Relaxed surfaces of AgNbO3 (C2/m)

Miller indices refer to the conventional cell with roughly a = 9.5 Å, b = 8.3 Å, c = 7.2 Å, beta = 94.4°. A slab's termination, or an adsorbate's site, needn't be the most stable one. Unless it was free, the lattice is the bulk crystal's, which may come from another functional.

A (110) slab (8 Ag, 8 Nb and 24 O atoms), relaxed in r2SCAN:
40
Lattice="6.3308 0 0 -0.4166 7.1822 0 0 0 26.8585" pbc="T T F"
O 5.416 2.69 7.311
O -0.191 5.309 8.476
O 2.319 6.844 8.535
O 3.306 4.219 8.669
Nb 5.157 3.516 8.784
Ag 1.806 1.456 9.029
Nb 1.712 5.224 9.031
Ag 5.095 7.138 9.132
O 0.788 3.237 9.549
O 4.636 1.839 9.866
O 1.585 5.405 10.897
O 5.241 4.027 11.119
O 2.539 2.794 11.536
Nb 0.783 3.578 11.668
Ag 1.152 0.043 11.809
Nb 4.292 2.093 11.792
Ag 4.358 5.801 11.791
O 0.01 1.881 12.168
O 3.884 0.416 12.359
O 0.795 4.44 13.301
O 4.276 3.061 13.557
O 1.187 7.084 14.499
O 5.061 5.62 14.691
Ag 4.336 0.275 15.05
Ag 0.713 1.699 15.068
Nb 0.779 5.408 15.066
Nb 4.288 3.922 15.19
O 2.532 4.706 15.323
O -0.169 3.473 15.739
O 3.486 2.096 15.962
O 0.436 5.662 16.993
O 4.283 4.263 17.309
Ag 6.307 0.363 17.727
Nb 3.359 2.276 17.827
Ag 3.265 6.045 17.829
Nb -0.085 3.985 18.074
O 1.765 3.281 18.189
O 2.753 0.656 18.324
O 5.262 2.192 18.383
O 5.986 4.811 19.548

A (111) slab (12 Ag, 12 Nb and 36 O atoms), relaxed in r2SCAN with the first 24 atoms held:
60
Lattice="6.3308 0 0 -1.2593 9.7738 0 0 0 29.2979" pbc="T T F"
O -0.126 6.206 11.995
Ag 3.442 9.632 12.118
Ag 0.787 4.403 12.575
O 4.355 7.829 12.698
O 3.657 5.394 13.209
O 1.587 2.618 13.275
Nb 0.058 7.879 13.277
Ag 4.455 3.459 13.782
O 1.75 7.331 13.836
O -0.13 9.595 13.98
O 5.447 1.676 14.518
Nb 3.524 6.867 14.579
Nb 1.121 1.657 14.719
O -0.801 6.848 14.78
O 3.516 8.703 15.318
O 2.896 1.193 15.462
Ag 0.191 5.065 15.516
Nb 4.588 0.645 16.021
O 3.059 5.906 16.023
O 0.988 3.13 16.088
O 0.291 0.694 16.6
Ag 3.858 4.121 16.722
Ag -0.056 8.665 17.18
O 4.771 2.318 17.303
O 0.806 2.571 7.662
Ag 1.655 0.622 8.23
O 1.044 8.427 8.801
O 4.333 1.217 9.043
O 0.602 5.453 9.016
Nb 0.941 3.602 9.116
Ag 4.089 9.161 9.37
O 2.641 3.289 9.676
Nb 0.68 7.195 10.043
O 5.009 7.307 9.97
Nb 4.296 2.491 10.353
O -0.016 2.635 10.473
O 4.549 4.508 10.658
O 2.44 6.593 10.76
Ag 1.075 0.825 11.155
Nb 4.164 6.158 11.392
O 0.623 8.624 11.51
O 3.787 1.736 11.902
O 0.859 6.788 17.395
O 2.763 9.674 17.788
Nb 0.481 2.366 17.906
Ag 3.57 7.699 18.143
O 2.206 1.931 18.538
O 0.097 4.016 18.64
O 4.661 5.889 18.825
Nb 0.35 6.033 18.945
O 5.967 1.217 19.328
Nb 3.966 1.329 19.255
O 2.004 5.235 19.622
Ag -0.703 9.137 19.927
Nb 3.705 4.922 20.182
O 4.044 3.071 20.282
O 0.313 7.307 20.255
O 3.602 0.097 20.497
Ag 2.99 7.902 21.068
O 3.839 5.953 21.636

A (111) slab (20 Ag, 20 Nb and 60 O atoms), relaxed in r2SCAN with the first 24 atoms held:
100
Lattice="6.3308 0 0 -1.2593 9.7738 0 0 0 38.5076" pbc="T T F"
O 0.291 0.694 16.6
Ag 3.858 4.121 16.722
Ag -0.056 8.665 17.18
O 4.771 2.318 17.303
O 2.815 9.656 17.814
Nb 0.474 2.367 17.881
O 0.744 6.88 17.88
O 2.166 1.819 18.441
Ag 3.612 7.721 18.387
O 0.287 4.083 18.585
O 4.604 5.938 19.123
Nb 3.941 1.355 19.183
Nb 0.278 5.919 19.324
O 5.946 1.336 19.385
O 3.932 3.191 19.923
O 2.053 5.455 20.067
Ag -0.652 9.327 20.121
O 3.475 0.394 20.628
Nb 3.745 4.907 20.626
O 0.145 7.392 20.693
O -0.552 4.956 21.205
Ag 3.015 8.382 21.327
Ag 0.361 3.154 21.785
O 3.928 6.58 21.908
O 0.677 2.97 8.141
Ag 1.599 1.023 8.391
O 1.125 8.811 8.668
O 0.671 5.848 9
O 3.978 1.607 9.175
Ag 3.94 9.563 9.445
Nb 0.593 4.028 9.561
Nb 0.764 7.572 9.9
O 5.076 7.704 9.865
O 4.785 4.77 10.16
O 2.297 3.788 10.334
Nb 4.029 2.816 10.515
O 2.569 6.941 10.573
O -0.294 2.768 10.818
Nb 4.256 6.395 11.114
Ag 0.948 1.033 11.262
O 0.705 8.88 11.467
O -0.028 6.413 11.753
O 3.675 1.931 12.058
Ag 4.628 0.045 12.336
O 4.411 7.957 12.558
Ag 0.869 4.692 12.677
O 3.76 5.506 12.86
Nb 0.116 7.971 13.137
O 1.457 2.82 13.423
O 1.805 7.369 13.682
Ag 4.493 3.574 13.773
O -0.107 9.663 13.92
Nb 3.594 6.887 14.364
O 5.439 1.699 14.562
O -0.749 6.865 14.611
Nb 1.106 1.686 14.758
O 3.527 8.686 15.255
O 2.895 1.193 15.473
Ag 0.213 5.124 15.523
O 3.133 5.805 15.725
Nb 4.582 0.62 16.006
O 0.98 3.163 16.131
O 3.239 4.112 22.377
Nb -0.363 6.654 22.501
O 1.087 1.469 22.782
Ag 4.006 2.15 22.984
O 1.324 6.081 23.034
O -0.567 8.362 23.253
Nb 3.113 5.588 23.75
O 4.968 0.409 23.896
O 5.111 5.575 23.946
Nb 0.625 0.387 24.144
O 3.067 7.385 24.587
Ag -0.274 3.7 24.735
O 1.155 9.678 24.826
O 2.762 4.454 25.085
Nb 2.843 9.077 25.37
O 0.459 1.768 25.648
Ag 3.35 2.582 25.831
O 4.88 9.091 25.949
Ag -0.408 7.229 26.172
O 0.544 5.344 26.45
O 4.248 0.861 26.754
O 2.254 8.168 27.041
Ag 3.272 6.241 27.246
Nb -0.037 0.879 27.393
O 4.513 4.507 27.69
O 1.651 0.333 27.934
Nb 0.19 4.458 27.992
O 1.923 3.486 28.174
O 5.765 2.504 28.347
O 4.215 9.344 28.643
Nb 2.196 9.476 28.607
Nb 3.626 3.246 28.947
Ag 5.351 7.485 29.062
O 0.241 5.667 29.333
O 3.548 1.426 29.508
O 1.835 8.237 29.839
Ag 2.62 6.251 30.116
O 3.542 4.304 30.367

A (001) slab (8 Ag, 8 Nb and 24 O atoms), relaxed in r2SCAN:
40
Lattice="6.3308 0 0 -0.8427 6.2745 0 0 0 29.126" pbc="T T F"
O 1.653 3.995 7.694
Ag 2.182 1.946 7.887
O 1.895 0.267 9.165
O 5.471 4.355 9.243
Ag 4.689 2.205 9.264
Nb 1.098 4.599 9.291
O 1.107 2.753 10.229
O 2.881 4.724 10.234
O 5.61 0.651 10.593
Nb 1.322 1.1 11.044
Nb 4.563 4.921 10.953
O 0.317 5.344 11.329
O 3.05 1.207 11.735
O 4.828 3.235 11.835
Nb 4.793 1.435 12.625
O 0.487 1.513 12.781
O 4.079 5.697 12.758
Ag 1.223 4.495 13.027
O 4.318 1.793 14.315
Ag 4.871 4.753 14.531
Ag 1.45 0.793 14.595
O 2.003 3.753 14.811
Ag 5.098 1.051 16.099
O -0.497 4.032 16.345
O 1.399 6.124 16.368
Nb 1.528 4.11 16.501
O 1.493 2.311 17.291
O 3.271 4.338 17.391
O 6.004 0.202 17.797
Nb 4.999 4.446 18.082
Nb 1.758 0.625 18.173
O 0.712 4.895 18.533
O 3.44 0.822 18.892
O 5.214 2.793 18.897
Nb 5.224 0.947 19.835
O 0.85 1.191 19.883
Ag 1.632 3.341 19.862
O 4.427 5.278 19.961
Ag 4.139 3.6 21.239
O 4.668 1.55 21.432

A (11-2) slab (24 Ag, 24 Nb and 72 O atoms), relaxed in r2SCAN:
120
Lattice="6.3308 0 0 1.2689 14.1392 0 0 0 35.0356" pbc="T T F"
O 5.257 12.418 7.743
O 4.791 1.208 7.84
O 5.419 4.251 7.811
Nb 5.288 2.81 8.844
Ag 4.856 10.735 8.938
Nb 5.677 13.764 8.85
O 0.91 2.13 8.996
O 1.326 13.193 9.065
Ag 4.873 5.848 9.193
O 2.635 0.117 9.452
O 3.489 3.195 9.521
Nb 0.886 0.381 10.113
Ag 2.467 11.363 10.238
O 5.344 1.119 10.363
Nb 1.823 3.341 10.441
O 6.249 3.936 10.409
O 4.321 7.276 10.64
O 5.552 12.702 10.701
O 4.706 10.112 10.977
Ag 1.556 6.663 11.379
O 1.752 1.878 11.543
O 2.428 4.76 11.503
O 2.119 13.577 11.765
O 6.706 8.295 11.895
Nb 4.724 8.394 11.982
O 1.123 11.023 12.057
Ag 4.413 1.258 12.23
Ag 5.158 4.209 12.229
Nb 5.509 11.651 12.184
O 2.935 8.894 12.689
O 3.815 11.957 13.008
Nb 1.265 9.382 13.371
O 5.577 9.918 13.439
Nb 2.039 12.583 13.439
Ag 0.788 1.949 13.538
Ag 1.525 4.876 13.489
O 6.341 12.88 13.501
O 4.76 7.147 13.595
O 3.506 1.622 14.083
O 4.123 4.478 14.113
O 1.775 10.913 14.558
O 2.444 13.846 14.673
O 1.105 8.246 14.84
O 6.637 5.497 15.144
Nb 4.657 6.134 15.137
O 5.937 2.614 15.27
Nb 3.948 2.855 15.313
Ag 4.681 10.1 15.357
Ag 5.32 13.111 15.392
O 2.15 3.513 15.825
O 2.939 6.516 15.837
Nb 1.175 7.122 16.459
O 5.474 7.329 16.516
Nb 0.453 3.896 16.57
O 4.802 4.489 16.603
Ag 0.994 11.046 16.594
Ag 1.641 14.025 16.576
O 3.872 1.763 16.965
O 3.929 10.391 17.294
O 4.497 13.217 17.389
O 1.01 5.49 17.647
O 1.578 8.315 17.742
O 0.366 2.804 18.07
O 5.767 0.079 18.432
Ag 4.513 7.661 18.442
Nb 3.785 0.671 18.466
Ag 3.866 4.681 18.459
O 6.364 11.378 18.52
Nb 4.332 11.585 18.577
O 2.088 1.055 19.21
O 2.569 12.191 19.199
Ag 6.518 5.596 19.643
Nb 0.29 1.713 19.723
Ag 0.826 8.607 19.679
O 4.632 1.953 19.765
Nb 7.181 12.572 19.899
O 5.202 13.21 19.891
O 4.402 10.461 20.196
O 3.063 4.861 20.362
O 3.733 7.794 20.478
O 0.115 0.089 20.922
O 0.733 2.945 20.952
O 7.078 11.56 21.441
Ag 3.45 2.618 21.498
O 5.497 5.827 21.534
Ag 3.983 13.831 21.546
Nb 3.468 6.124 21.596
O 6.261 8.789 21.597
Nb 4.242 9.324 21.664
O 1.693 6.749 22.027
O 2.572 9.813 22.346
Ag 5.411 0.359 22.807
Ag 6.157 3.31 22.805
Nb 6.329 7.056 22.852
O 4.384 7.684 22.978
Nb 7.114 10.313 23.054
O 5.132 10.412 23.141
O 3.389 5.13 23.271
O 2.486 2.689 23.492
O 3.079 13.947 23.532
Ag 3.951 12.043 23.657
O 0.801 8.595 24.058
O 6.286 6.004 24.334
O 1.186 11.431 24.396
O 4.32 0.632 24.627
Nb 2.415 1.226 24.594
O 5.225 3.448 24.672
Ag 3.04 7.344 24.797
Nb 3.353 4.187 24.923
O 0.749 1.373 25.515
O 1.604 4.451 25.584
Ag 6.965 12.859 25.842
O 3.329 2.438 26.039
O 4.181 5.514 25.971
Ag 6.982 7.972 26.098
Nb 5.281 1.758 26.192
Nb 6.161 4.943 26.185
O 5.15 0.316 27.224
O 5.778 3.359 27.195
O 6.581 6.289 27.293

A (111) slab (12 Ag, 12 Nb and 36 O atoms), relaxed in r2SCAN:
60
Lattice="6.3308 0 0 -1.2593 9.7738 0 0 0 28.1368" pbc="T T F"
O 0.061 3.377 7.062
Ag 2.278 0.77 8.009
O 1.216 8.481 8.167
O 4.811 1.234 8.334
O 2.699 2.886 8.391
Nb 0.993 3.777 8.448
O 0.955 5.631 8.621
Ag 4.447 9.24 8.819
O 5.17 7.353 9.32
Nb 4.402 2.585 9.483
Nb 0.841 7.37 9.506
O 4.267 4.599 9.765
O 0.041 2.937 9.904
O 2.607 6.948 10.269
Nb 4.271 6.214 10.688
Ag 1.145 1.091 10.761
O 3.814 1.857 11.029
O 0.635 8.77 10.985
O -0.078 6.264 11.33
Ag 3.45 9.759 11.629
Ag 0.779 4.504 12.117
O 4.412 7.9 12.104
O 3.746 5.408 12.465
Nb 0.062 7.938 12.69
O 1.497 2.663 12.802
Ag 4.46 3.443 13.135
O 1.738 7.228 13.202
O -0.056 9.607 13.509
Nb 3.539 6.847 13.861
O 5.44 1.671 13.961
O -0.795 6.853 14.176
Nb 1.106 1.677 14.276
O 3.442 8.691 14.627
O 2.907 1.296 14.935
Ag 0.185 5.081 15.002
O 3.148 5.861 15.335
Nb 4.583 0.586 15.446
O 0.899 3.116 15.672
O 0.233 0.624 16.033
Ag 3.866 4.02 16.02
Ag -0.064 8.539 16.508
O 4.724 2.26 16.806
O 0.832 6.667 17.108
O 2.751 9.528 17.152
Nb 0.374 2.31 17.449
Ag 3.5 7.433 17.376
O 2.039 1.576 17.868
O 4.605 5.587 18.233
O 0.379 3.925 18.372
Nb 3.804 1.154 18.631
Nb 0.244 5.939 18.653
O 5.806 1.171 18.817
Ag -1.061 9.058 19.317
O 3.69 2.893 19.516
Nb 3.652 4.747 19.689
O 1.946 5.638 19.746
O -0.166 7.29 19.803
O 3.43 0.043 19.97
Ag 2.368 7.754 20.127
O 4.585 5.147 21.075

A (110) slab (8 Ag, 8 Nb and 24 O atoms), relaxed in r2SCAN:
40
Lattice="6.3308 0 0 -0.4166 7.1822 0 0 0 26.5551" pbc="T T F"
O 1.997 5.556 7.241
Ag 1.712 0.297 7.666
O 5.966 4.208 7.659
Ag 5.015 6.062 7.74
O 3.374 3.196 7.859
O 4.725 0.801 7.964
O 0.752 2.142 7.985
Nb 1.63 4.012 8.088
Nb 5.112 2.51 8.352
O 1.594 4.38 9.918
O 5.125 2.731 10.26
O 2.149 6.834 11.363
O 5.898 5.309 11.582
Nb 1.581 5.165 11.69
Ag 1.721 1.466 11.879
Nb 5.038 3.533 11.982
O 3.338 4.3 11.983
Ag 4.916 7.138 12.131
O 0.713 3.204 12.472
O 4.518 1.821 12.832
O 1.397 5.361 13.724
O 5.201 3.979 14.083
Ag 0.998 0.044 14.424
O 2.576 2.882 14.572
Nb 0.876 3.649 14.573
Ag 4.193 5.717 14.676
Nb 4.333 2.017 14.866
O 0.016 1.873 14.973
O 3.765 0.348 15.192
O 0.79 4.451 16.295
O 4.32 2.803 16.637
Nb 0.802 4.672 18.203
Nb 4.284 3.17 18.467
O 5.162 5.04 18.57
O 1.189 6.381 18.591
O 2.54 3.986 18.696
Ag 0.899 1.121 18.815
O -0.051 2.974 18.896
Ag 4.202 6.885 18.889
O 3.917 1.626 19.314

A (021) slab (12 Ag, 12 Nb and 36 O atoms), relaxed in r2SCAN:
60
Lattice="9.3039 0 0 -4.3143 8.498 0 0 0 26.2633" pbc="T T F"
O 5.364 1.25 7.876
O 2.319 2.142 8.094
O -0.145 3.994 8.456
Ag 5.93 3.201 8.606
Ag 3.008 4.056 8.89
O -0.011 6.876 8.908
Nb 5.094 0.073 9.201
O -2.605 5.153 9.246
O -3.213 7.956 9.321
Nb 1.93 1.143 9.512
O 4.008 5.787 9.646
Nb -0.625 5.118 9.662
O 2.332 8.396 10.11
O 3.693 0.898 10.319
Nb 5.552 6.332 10.369
Ag 7.384 1.784 10.707
O 1.052 2.231 10.663
O 1.018 5.023 10.884
O -1.176 3.722 11.15
Ag 4.38 2.877 11.347
O -1.786 6.221 11.486
O 5.379 4.833 11.792
Ag 1.945 6.782 11.811
O 5.119 7.596 11.902
Nb 0.786 3.53 12.194
Ag -0.941 7.888 12.509
Nb -2.23 4.692 12.766
O 7.085 0.084 12.873
O 2.483 3.604 12.895
O 0.18 1.831 13.047
O 6.645 2.875 13.216
O 4.342 1.103 13.368
O -0.26 4.622 13.391
Nb 9.055 0.014 13.497
Ag 3.452 5.317 13.754
Nb 6.039 1.176 14.069
O -2.609 5.608 14.361
Ag 0.566 6.422 14.453
O -2.868 8.371 14.471
O 4.296 6.984 14.777
Ag 2.444 1.829 14.916
O 8.001 0.984 15.114
O 1.493 8.181 15.38
O 5.773 2.475 15.601
Ag -0.559 2.922 15.556
O 3.132 3.808 15.944
Nb -3.042 6.872 15.894
O 0.178 4.808 16.153
O -1.498 7.417 16.618
Nb 3.136 8.087 16.601
Nb 4.894 3.563 16.751
O 5.723 5.249 16.942
O 5.115 8.052 17.017
Nb 1.731 4.634 17.063
Ag 3.817 0.65 17.373
O 2.522 6.329 17.355
Ag 0.894 1.505 17.657
O 6.97 0.712 17.807
O 4.505 2.564 18.169
O 1.461 3.456 18.388

A (311) slab (16 Ag, 16 Nb and 48 O atoms), relaxed in r2SCAN with the first 26 atoms held:
80
Lattice="9.8546 0 0 -1.9941 10.8291 0 0 0 25.3061" pbc="T T F"
Nb 1.478 10.375 10.779
O 5.198 0.162 11.12
Nb 7.02 0.909 11.317
Nb 6.36 6.157 11.319
O 8.182 6.904 11.516
Nb 0.054 7.52 11.857
O 8.498 2.103 11.989
Ag 0.664 1.331 12.15
O 1.689 8.818 12.195
O 2.559 0.307 12.406
O 7.047 4.63 12.375
Ag 3.594 7.97 12.464
O 5.467 7.077 12.576
O 2.394 3.752 12.73
Ag 4.267 2.86 12.842
O 0.813 6.199 12.931
O 5.301 10.522 12.9
O 6.171 2.011 13.111
Ag 7.196 9.498 13.156
O -0.637 8.726 13.317
Nb 7.807 3.309 13.449
O -0.322 3.925 13.79
Nb 1.5 4.672 13.987
Nb 0.84 9.92 13.989
O 2.662 10.667 14.186
Nb 6.382 0.454 14.527
O 1.403 2.402 7.335
O 5.978 5.743 7.365
Ag 3.964 6.445 7.449
Ag 9.226 2.722 7.506
O 2.065 7.177 7.541
O 0.408 9.552 7.476
O 7.22 3.109 7.697
O -1.002 7.211 7.9
O 4.308 3.222 8.158
Nb 7.228 6.586 8.423
Nb 0.801 8.167 8.425
Nb 2.572 2.574 8.681
Nb 6.02 3.674 8.886
O 7.578 5.099 9.524
O 2.282 9.174 9.494
Ag 4.315 8.517 9.604
O 2.758 0.982 9.71
O 6.35 7.626 9.736
O 1.898 3.827 9.788
Ag -0.143 4.553 9.889
O 5.884 10.75 10.081
O 6.288 2.456 10.236
O 5.125 5.145 10.24
Ag 2.985 5.963 10.214
Ag 7.811 9.966 10.206
O 0.895 6.78 10.281
O -0.145 9.121 10.37
O 8.006 1.708 14.936
O 6.966 4.049 15.025
Ag 0.05 0.864 15.101
Ag 4.875 4.867 15.092
O 2.735 5.684 15.066
O 1.573 8.373 15.07
O 1.976 0.079 15.225
Ag 8.004 6.277 15.417
O 5.963 7.002 15.518
O 1.511 3.203 15.57
O 5.103 9.847 15.596
Ag 3.545 2.312 15.702
O 5.579 1.655 15.812
O 0.282 5.73 15.782
Nb 1.84 7.155 16.42
Nb 5.289 8.255 16.625
Nb 7.06 2.662 16.881
Nb 0.633 4.243 16.883
O 3.552 7.607 17.148
O 8.863 3.618 17.406
O 0.64 7.72 17.609
O 7.452 1.277 17.83
O 5.796 3.652 17.765
Ag -1.366 8.107 17.8
Ag 3.897 4.384 17.857
O 1.882 5.086 17.941
O 6.457 8.427 17.971
